Relaxed crystal structures

Ra(N3)2 (P21/m), relaxed in r2SCAN:
{"group": "P2_1/m", "cell": {"a": 9.795, "b": 4.543, "c": 5.543, "beta": 99.38}, "sites": [["Ra", "2e", 0.2177, 0.25, 0.1705], ["N", "2e", 0.1137, 0.75, 0.4387], ["N", "2e", 0.1067, 0.75, 0.6466], ["N", "2e", 0.0972, 0.75, 0.8559], ["N", "2e", 0.4205, 0.75, 0.2242], ["N", "2e", 0.5421, 0.75, 0.2587], ["N", "2e", 0.6636, 0.75, 0.2935]]}

Ra(N3)2 (C2/m), relaxed in r2SCAN:
{"group": "I2/m", "cell": {"a": 4.9, "b": 4.873, "c": 11.159, "beta": 99.64}, "sites": [["Ra", "2a", 0, 0, 0], ["N", "4i", 0.5119, 0, 0.25], ["N", "4i", 0.4524, 0, 0.3477], ["N", "4i", 0.5658, 0, 0.1515]]}

Ra(N3)2 (C2/m), relaxed in r2SCAN:
{"group": "C2/m", "cell": {"a": 9.629, "b": 9.62, "c": 6.749, "beta": 125.43}, "sites": [["Ra", "4h", 0, 0.248, 0.5], ["N", "4i", 0.2106, 0, 0.0091], ["N", "4i", 0.3368, 0, 0.2067], ["N", "4i", 0.0847, 0, 0.8112], ["N", "4g", 0, 0.2932, 0], ["N", "8j", 0.1298, 0.293, 0.1937]]}
